Relaxed structures: amorphous Ge33As28Se23S16

A learned potential made each cell by melting and quenching, and DFT then relaxed it at 0 K.

A cell of the glass, with its volume free (28 As, 33 Ge, 16 S and 23 Se atoms), relaxed in r2SCAN+rVV10:
100
Lattice="13.8304 0 0 0 13.8304 0 0 0 13.8304" pbc="T T T"
As 6.609 3.911 0.002
As 13.355 10.109 0.038
Ge 4.745 11.345 0.123
Se 8.921 12.674 0.448
Se 3.658 1.618 0.653
Se 4.598 5.077 0.66
As 12.239 7.942 0.704
S 6.674 10.463 0.712
Ge 7.479 0.786 0.877
As 10.424 9.574 1.012
As 1.569 9.136 1.051
Ge 11.03 13.369 1.137
Ge 11.179 3.161 1.56
Ge 3.015 10.949 1.845
Se 13.495 3.453 1.928
As 12.101 11.138 2.009
Ge 7.845 4.054 2.234
As 10.025 5.19 2.265
Se 4.763 7.994 2.288
Se 1.601 12.839 2.252
As 0.086 7.069 2.371
Se 8.793 8.408 2.421
Se 5.912 13.265 2.394
As 4.71 1.434 2.818
As 10.637 1.271 3.025
S 8.413 1.794 3.049
Ge 7.166 10.462 3.153
S 2.735 4.879 3.504
Ge 12.961 5.099 3.615
As 4.351 9.98 3.723
Ge 4.582 6.164 3.815
Ge 2.853 0.196 3.911
S 8.959 11.972 3.92
Se 6.607 4.874 4.146
As 10.721 4.361 4.499
As 0.522 7.92 4.674
Ge 9.579 8.033 4.737
As 1.122 1.736 4.867
Ge 1.14 5.555 5.012
As 11.43 9.569 5.06
Ge 2.795 8.724 5.218
Se 0.012 11.687 5.229
S 3.599 12.4 5.297
S 7.905 9.067 5.814
Ge 9.405 10.813 5.752
Se 9.809 6.004 5.954
Se 4.475 7.126 5.964
As 5.465 1.74 6.129
Ge 0.229 13.78 6.319
Se 7.02 13.562 6.407
As 2.728 2.824 6.455
Se 11.795 0.501 6.833
Ge 4.586 13.458 7.039
As 2.1 5.083 7.215
As 12.16 8.575 7.183
Ge 0.106 10.292 7.201
Se 2.335 9.474 7.46
Se 6.21 2.908 8.023
As 9.473 11.765 8.022
S 1.48 13.51 8.147
S 5.806 10.277 8.179
S 10.475 3.369 8.254
Ge 7.99 1.085 8.395
Ge 2.076 1.777 8.542
As 13.825 5.155 8.589
Ge 11.32 10.298 8.81
Ge 11.77 1.724 8.879
S 13.275 11.393 9.037
Ge 4.936 12.135 9.124
Ge 7.83 10.3 9.161
S 8.158 8.091 9.32
As 0.091 2.871 9.493
S 11.183 6.447 9.508
As 3.866 1.443 10.144
Ge 6.803 13.383 10.187
Se 7.943 4.563 10.302
As 2.939 11.447 10.347
Ge 10.467 4.395 10.415
As 3.57 5.301 10.529
Se 11.113 0.158 10.603
Ge 1.208 6.022 10.658
Ge 9.895 7.747 10.702
S 1.091 8.229 11.04
Se 11.037 9.749 11.132
Se 7.804 11.444 11.218
As 2.549 13.628 11.496
As 3.318 3.201 11.797
As 4.367 10.097 11.837
Ge 0.846 3.099 11.861
S 6.236 0.722 12.073
Se 6.196 7.58 12.144
Ge 7.623 5.695 12.336
S 0.124 5.117 12.425
Ge 4.152 6.53 12.606
S 9.569 6.776 12.736
Ge 2.64 8.544 12.696
Ge 11.649 0.88 12.853
Ge 4.423 13.636 13.101
Se 0.129 1.339 13.246
Se 10.369 2.859 13.202

A cell of the glass, with its volume free (28 As, 33 Ge, 16 S and 23 Se atoms), relaxed in r2SCAN+rVV10:
100
Lattice="13.7377 0 0 0 13.7377 0 0 0 13.7377" pbc="T T T"
As 0.782 11.411 0.368
As 7.052 9.671 0.613
As 7.756 1.514 0.906
Se 6.806 4.715 0.939
Ge 12.561 4.953 0.896
Se 2.117 4.559 1.04
S 10.232 4.89 1.009
Ge 5.22 2.056 1.226
As 8.501 12.925 1.242
S 2.638 8.302 1.258
As 5.188 6.438 1.406
As 6.287 11.824 1.614
Se 12.497 2.401 1.72
Ge 0.747 9.403 1.886
As 12.331 8.165 2.117
Se 3.869 13.673 2.059
Se 8.734 7.778 2.794
Ge 3.582 5.219 2.85
Ge 9.57 5.524 3.031
As 13.317 6.085 3.043
S 12.761 12.63 2.979
Ge 0.009 0.92 3.193
Ge 6.446 7.431 3.327
Ge 2.524 1.01 3.671
As 6.143 2.309 3.652
Se 5.152 9.401 3.923
Se 1.692 10.282 3.906
As 6.803 11.201 3.889
Ge 3.887 3.099 4.14
As 11.432 9.399 4.051
S 2.937 6.866 4.283
Ge 7.735 4.302 4.375
As 11.547 5.3 4.487
Ge 6.262 13.697 4.778
S 6.388 5.99 5.089
As 9.545 12.148 5.056
Ge 11.904 12.941 5.09
Se 12.564 1.52 5.177
Ge 13.518 9.874 5.23
As 8.559 0.593 5.603
Ge 11.483 7.466 5.617
As 2.77 13.222 5.639
Se 0.544 4.627 6.136
Ge 2.566 5.891 6.255
As 8.088 8.858 6.343
S 4.735 0.295 6.417
Se 8.994 3.69 6.356
Se 3.998 3.803 6.48
Se 13.67 7.936 6.603
Se 13.116 11.667 6.728
Ge 1.796 3.018 7.31
As 9.162 10.934 7.309
As 1.379 0.642 7.357
As 4.554 8.853 7.444
As 9.994 7.774 7.508
S 7.181 11.901 7.83
Ge 8.983 5.552 7.901
Ge 8.08 0.236 8.011
Ge 11.55 0.8 8.053
S 11.991 3.159 8.302
As 3.607 6.754 8.321
As 6.614 5.983 8.387
As 6.801 8.446 8.444
S 2.209 11.066 8.803
Se 6.474 1.758 8.869
As 2.954 1.002 9.299
S 9.775 0.247 9.442
Ge 3.893 9.76 9.629
Se 11.955 7.262 9.717
As 2 3.302 9.751
Ge 13.323 2.74 10
As 9.543 4.356 9.992
S 12.953 0.511 10.162
Ge 2.296 7.788 10.27
Ge 0.241 6.28 10.604
Se 12.57 10.822 10.598
Ge 7.522 5.628 10.659
Ge 1.113 11.363 10.718
Ge 1.363 0.015 10.836
S 7.999 11.422 10.99
Ge 5.74 11.008 11.072
Ge 6.226 1.189 11.215
As 10.607 6.151 11.378
Se 8.601 7.538 11.59
S 4.813 2.883 11.804
S 3.403 6.478 11.843
S 12.484 3.438 11.997
Se 4.881 13.09 12.021
As 8.273 2.018 12.322
Ge 6.703 4.02 12.347
S 2.043 10.384 12.495
Se 5.422 9.285 12.7
Se 13.573 7.157 12.89
Ge 12.309 11.441 12.891
Se 1.487 1.059 12.983
Ge 12.923 1.588 13.239
Ge 8.532 11.222 13.152
Se 11.273 13.591 13.175
Ge 2.034 6.664 13.588
Se 10.559 9.998 13.584

A cell of the glass, with its volume free (28 As, 33 Ge, 16 S and 23 Se atoms), relaxed in r2SCAN+rVV10:
100
Lattice="13.9338 0 0 0 13.9338 0 0 0 13.9338" pbc="T T T"
Ge 6.269 12.163 0.111
As 13.011 10.209 0.266
As 0.731 4.694 0.539
Se 9.209 0.57 0.608
As 12.278 12.575 0.637
Ge 12.338 5.395 0.721
As 2.423 7.859 0.719
Se 2.363 11.57 0.92
As 1.478 0.936 1.037
Se 9.445 10.47 1.296
Ge 4.448 0.456 1.948
As 10.683 3.972 1.894
Se 12.002 7.414 1.944
S 5.804 9.341 2.153
Ge 7.598 0.765 2.34
S 5.973 2.272 2.291
As 0.029 13.301 2.288
S 8.122 6.621 2.545
Ge 4.049 8.04 2.589
Se 6.45 12.572 2.596
S 4.789 5.903 2.756
Ge 0.737 4.091 2.882
Ge 10.232 6.206 3.027
Ge 12.445 3.022 3.372
S 2.682 3.076 3.427
Ge 7.755 8.822 3.383
As 12.328 0.581 3.672
S 1.201 6.097 3.831
S 8.717 1.587 4.125
Ge 3.218 5.135 4.118
As 2.852 8.808 4.604
Ge 4.122 11.015 4.694
Se 9.452 11.921 4.726
S 12.473 9.998 4.929
S 10.204 6.962 5.166
Se 11.339 3.583 5.395
As 1.883 11.961 5.356
Ge 8.608 0.014 5.676
As 2.101 0.413 5.67
Se 6.656 8.19 5.742
Ge 13.581 0.571 5.853
As 12.195 6.484 6.098
Ge 4.332 7.591 6.128
Ge 11.285 11.471 6.112
Se 4.029 5.26 6.346
S 0.919 4.001 6.548
Ge 5.449 10.183 6.702
As 6.395 13.53 6.733
Ge 13.017 2.738 6.865
Ge 12.536 8.83 6.868
S 9.093 4.981 7.466
Ge 0.773 11.598 7.47
As 12.621 12.945 7.511
Se 9.79 0.85 7.576
As 7.324 11.452 7.639
As 2.798 0.73 8.035
S 10.92 10.094 7.998
Se 0.597 9.268 8.069
Ge 11.184 5.469 8.166
As 2.087 3.213 8.278
Se 4.336 8.683 8.257
Ge 7.572 0.856 8.486
Se 6.392 2.924 8.481
Ge 8.907 8.8 8.686
As 12.149 3.288 9.096
Ge 7.994 4.463 9.313
Se 1.711 12.927 9.299
Ge 4.388 5.181 9.754
Se 10.793 7.284 9.796
As 0.439 3.958 9.979
Ge 6.946 11.638 10.047
Se 6.764 6.306 10.21
Se 7.561 13.884 10.663
S 4.873 11.412 10.912
S 9.342 3.744 10.962
As 8.381 9.894 11.017
As 12.786 0.74 11.144
Se 3.014 6.656 11.078
As 1.033 1.941 11.28
Se 1.837 9.941 11.348
Se 4.477 3.195 11.372
Ge 10.198 5.745 11.624
As 13.47 10.504 11.783
As 10.116 11.476 11.824
Se 12.429 5.712 12.289
Ge 7.013 5.514 12.642
Ge 13.646 12.824 12.575
As 5.499 10.148 12.693
Se 11.859 1.934 13.086
S 8.983 6.566 13.222
As 2.064 13.277 13.158
Ge 6.238 3.053 13.306
Ge 3.792 6.291 13.303
Se 5.118 0.189 13.441
As 10.756 9.576 13.377
Ge 3.091 9.844 13.381
Ge 0.213 2.495 13.528
As 3.827 3.816 13.628
S 5.832 7.136 13.618
Ge 8.725 12.251 13.756

A cell of the glass, with its volume free (28 As, 33 Ge, 16 S and 23 Se atoms), relaxed in r2SCAN+rVV10:
100
Lattice="13.9119 0 0 0 13.9119 0 0 0 13.9119" pbc="T T T"
S 11.169 2.884 0.199
S 0.205 12.233 0.184
S 8.164 5.4 0.37
As 8.692 9.684 0.361
Ge 7.118 11.699 0.363
Ge 1.681 1.731 0.54
Ge 4.575 12.044 0.488
Se 3.226 10.069 0.648
S 0.731 3.643 1.182
Se 10.539 10.99 1.235
As 8.195 13.6 1.495
As 13.315 7.754 1.771
Ge 12.659 2.931 1.889
Ge 11.425 6.166 1.858
Ge 6.425 2.472 2.012
Ge 1.061 13.652 2.108
As 4.279 13.374 2.52
Se 8.633 3.12 2.735
S 4.942 4.008 2.676
Se 12.783 0.711 2.779
Se 0.999 6.453 2.887
As 6.532 10.367 2.878
Se 10.016 7.706 2.992
As 5.922 7.894 3.047
Ge 3.04 10.077 3.026
As 9.754 12.39 2.993
As 6.483 0.329 3.173
As 11.56 4.367 3.473
As 12.056 8.866 3.664
S 0.949 10.568 3.746
Se 3.685 7.963 3.861
As 4.687 11.513 4.062
Ge 13.453 5.458 4.484
As 8.062 11.388 4.529
As 1.657 1.891 4.679
Ge 5.451 3.791 4.848
Ge 7.969 3.307 5.026
As 6.773 6.943 5.258
As 12.449 7.395 5.649
As 8.925 9.325 5.606
Ge 3.776 2.261 5.849
Se 9.282 5.228 5.827
Ge 0.36 3.616 5.931
Se 11.456 12.33 5.925
Se 8.593 1.237 5.968
As 4.672 5.802 5.998
Ge 1.044 10.188 5.993
S 4.742 0.241 6.142
As 0.907 0.078 6.185
Se 12.236 2.393 6.403
Se 0.771 7.908 6.52
As 6.588 9.044 6.531
Se 3.194 10.626 6.911
Ge 3.007 13.027 7.067
Ge 10.191 10.72 7.178
Ge 10.859 4.142 7.321
Ge 13.209 11.436 7.276
As 5.553 4.372 7.841
As 1.57 4.687 7.817
S 6.782 12.436 7.752
Ge 7.249 0.862 8.085
As 3.437 3.103 8.13
S 12.204 5.663 8.37
Se 11.955 9.688 8.386
As 0.874 0.97 8.534
Ge 8.687 11.864 8.68
Se 9.132 3.551 8.809
Ge 6.855 8.064 8.808
S 9.527 0.064 9.037
Se 9.155 7.635 9.065
As 13.405 12.92 9.233
As 2.92 13.696 9.41
Ge 13.678 4.325 9.526
Ge 5.589 6.061 9.587
Se 3.41 6.859 10.149
S 12.368 2.576 10.219
As 1.505 11.777 10.172
Se 6.113 9.61 10.517
Ge 10.439 3.641 10.745
Ge 8.196 10.719 10.789
Se 3.448 2.854 11.11
S 6.616 4.996 11.203
Ge 9.489 0.093 11.322
Ge 2.689 5.071 11.529
S 0.443 5.321 11.454
Ge 9.086 7.334 11.484
As 11.058 5.822 11.719
S 11.27 12.845 11.834
Se 7.417 12.771 11.853
Se 8.905 2.242 12.03
As 9.934 9.619 12.118
Se 0.571 1.229 12.264
Ge 1.49 12.917 12.36
S 3.73 13.224 12.671
Ge 6.992 6.731 12.771
Ge 3.683 2.944 13.5
Ge 12.38 0.122 13.599
Se 5.97 2.26 13.615
S 3.397 5.205 13.653
Ge 10.353 5.054 13.899

A cell of the glass, with its volume free (28 As, 33 Ge, 16 S and 23 Se atoms), relaxed in r2SCAN+rVV10:
100
Lattice="13.7489 0 0 0 13.7489 0 0 0 13.7489" pbc="T T T"
As 9.558 7.597 0.031
As 10.015 10.089 0.068
Se 0.221 8.766 0.392
As 11.557 4.917 0.825
As 4.968 2.841 1.042
As 8.507 2.981 1.028
Ge 13.121 2.949 1.076
Ge 6.411 5.874 1.071
S 1.419 3.912 1.317
As 2.216 7.69 1.316
Ge 10.338 1.041 1.707
Ge 0.608 13.122 1.671
As 2.872 0.356 2.02
Ge 8.549 6.65 2.053
Ge 9.454 10.424 2.385
As 12.729 1.01 2.515
As 6.806 1.9 2.502
As 9.788 4.544 2.541
S 3.391 9.246 2.513
As 4.702 4.847 2.571
Se 7.117 9.739 2.788
Se 0.187 11.227 3.02
Ge 9.642 12.795 3.143
Ge 1.014 4.751 3.378
As 0.87 7.186 3.356
Se 11.042 9.038 3.545
As 3.848 12.588 3.729
As 6.485 3.838 4.033
As 7.543 7.809 4.1
As 12.798 3.488 4.227
Ge 2.897 8.183 4.422
As 7.5 12.773 4.374
Ge 1.622 11.891 4.772
As 1.097 2.042 4.913
Se 2.544 3.982 5.011
Se 11.191 12.47 5.018
Ge 9.452 8.928 5.327
Se 3.897 0.449 5.542
Se 9.324 2.601 5.526
As 5.058 7.688 5.558
Ge 5.62 2.123 5.718
S 1.659 9.755 5.742
S 12.214 4.987 5.867
Ge 7.759 0.837 6.03
Ge 8.954 11.441 5.972
Ge 12.602 7.443 6.113
As 5.082 10.032 6.142
Ge 10.976 0.494 6.857
Se 10.273 7.438 6.946
Ge 0.844 12.847 7
Se 0.762 1.514 7.216
Se 7.489 5.544 7.225
S 4.575 2.941 7.556
As 7.053 10.088 7.601
S 8.933 13.238 7.638
Ge 9.228 3.885 7.688
Ge 0.033 4.535 7.708
S 3.144 6.158 7.731
Ge 3.061 10.035 7.689
S 12.408 10.162 7.889
Ge 12.343 12.434 8.014
S 2.6 12.166 8.245
Se 13.37 6.964 8.527
Ge 6.25 4.011 8.559
Ge 1.948 7.862 8.706
Ge 11.556 3.867 8.943
As 6.164 8.116 8.963
S 7.925 2.668 9.133
Se 5.639 13.551 9.319
Ge 6.441 11.43 9.636
As 9.438 9.396 9.747
Se 11.112 1.654 9.787
Ge 3.229 5.325 9.797
Se 1.708 3.536 10.144
Ge 12.716 10.362 10.101
Se 4.893 9.693 10.335
S 12.246 12.525 10.278
S 5.349 4.921 10.397
As 8.082 7.485 10.406
Se 1.24 10.247 10.7
As 8.561 11.423 10.912
Se 11.654 5.238 10.968
Se 2.426 7.213 10.987
Se 11.334 8.798 11.156
Ge 5.225 1.21 11.462
Se 2.823 0.582 11.857
Ge 0.416 4.648 11.944
Ge 11.093 1.969 12.161
Se 13.503 2.176 12.563
Ge 7.457 8.285 12.643
As 10.161 4.209 12.656
Ge 1.249 10.601 13.042
As 7.698 10.697 13.064
S 10.377 0.178 13.269
As 6.688 3.927 13.362
Se 3.577 10.77 13.415
S 0.032 12.441 13.351
S 5.906 13.674 13.379
S 5.535 7.504 13.51
Ge 3.754 13.183 13.647

A cell of the glass, with its volume free (28 As, 33 Ge, 16 S and 23 Se atoms), relaxed in r2SCAN+rVV10:
100
Lattice="13.6842 0 0 0 13.6842 0 0 0 13.6842" pbc="T T T"
As 8.841 2.3 0.36
S 0.833 2.471 0.805
Ge 10.559 4.143 0.79
As 0.287 4.647 1.055
As 9.895 6.527 1.094
Ge 2.059 11.415 1.098
Se 4.272 0.238 1.224
As 10.652 12.161 1.203
Ge 11.065 0.9 1.302
As 0.202 9.578 1.5
Ge 5.76 12.113 1.568
Se 5.291 3.554 1.904
As 4.324 5.765 1.964
S 5.149 10.034 2.244
Ge 12.688 11.483 2.43
As 11.934 6.759 2.505
Se 0.827 13.204 2.624
As 12.149 4.241 2.727
Ge 2.071 4.973 2.794
S 8.973 9.838 2.787
Se 7.316 13.355 2.892
Se 10.976 1.233 3.751
Se 7.776 6.522 3.768
As 2.315 2.799 3.922
Ge 8.397 11.63 4.072
S 1.067 6.449 4.228
Ge 4.173 10.44 4.192
Ge 9.204 8.316 4.403
S 1.96 10.113 4.393
S 11.281 7.517 4.571
Ge 1.906 12.387 4.625
S 4.136 12.638 4.554
Se 12.163 11.18 4.733
S 7.744 3.221 4.916
As 4.441 3.671 4.867
Ge 10.496 12.847 4.877
As 2.731 7.053 5.594
S 5.304 9.204 5.648
Ge 8.092 5.258 5.727
Ge 7.079 10.581 5.862
As 4.66 1.544 6.04
As 1.127 3.466 5.991
S 8.741 9.137 6.451
As 8.061 1.823 6.632
Se 1.022 13.341 6.584
As 3.152 4.806 6.68
Se 10.254 5.151 6.685
Ge 2.353 1.615 7.047
S 6.479 12.171 7.261
Se 10.061 12.935 7.288
Se 6.694 6.243 7.416
Se 0.454 10.022 7.357
Ge 1.353 7.837 7.502
As 5.993 2.109 8.043
Ge 9.68 3.236 7.996
Se 13.243 6.378 8.003
Ge 5.351 4.463 8.137
Se 11.979 2.557 8.318
Ge 11.474 0.337 8.92
Se 3.125 7.581 9.05
As 10.023 7.892 9.173
Ge 7.574 11.511 9.228
Ge 2.132 4.437 9.34
As 10.43 10.303 9.319
Se 2.128 1.9 9.425
Ge 12.92 10.456 9.396
Se 3.147 11.515 9.529
Se 6.347 9.382 9.591
Se 13.374 12.839 9.728
Se 8.617 3.874 10.113
As 4.482 4.676 10.376
Ge 13.304 6.806 10.358
As 7.925 7.842 10.496
Ge 2.887 9.412 10.608
S 6.319 13.027 10.626
S 10.067 0.501 10.758
As 10.982 6.385 10.869
As 0.367 9.104 11.138
Se 0.853 5.048 11.327
As 5.179 2.555 11.377
As 9.567 11.004 11.59
Ge 4.473 11.851 11.569
Ge 9.762 2.528 11.718
Ge 5.058 6.518 12.014
As 2.96 2.423 12.316
S 11.718 3.565 12.491
Ge 7.863 12.974 12.451
As 8.661 8.958 12.577
Ge 3.273 0.039 12.709
Ge 4.286 8.993 12.716
As 11.651 11.783 12.663
Ge 10.79 7.789 12.852
S 1.28 12.598 12.934
Se 7.096 5.726 13.011
Ge 12.952 1.476 13.12
Ge 12.577 9.543 13.144
Ge 6.475 3.451 13.453
As 3.244 5.544 13.452
S 6.836 11.223 13.549
Se 2.236 7.763 13.641
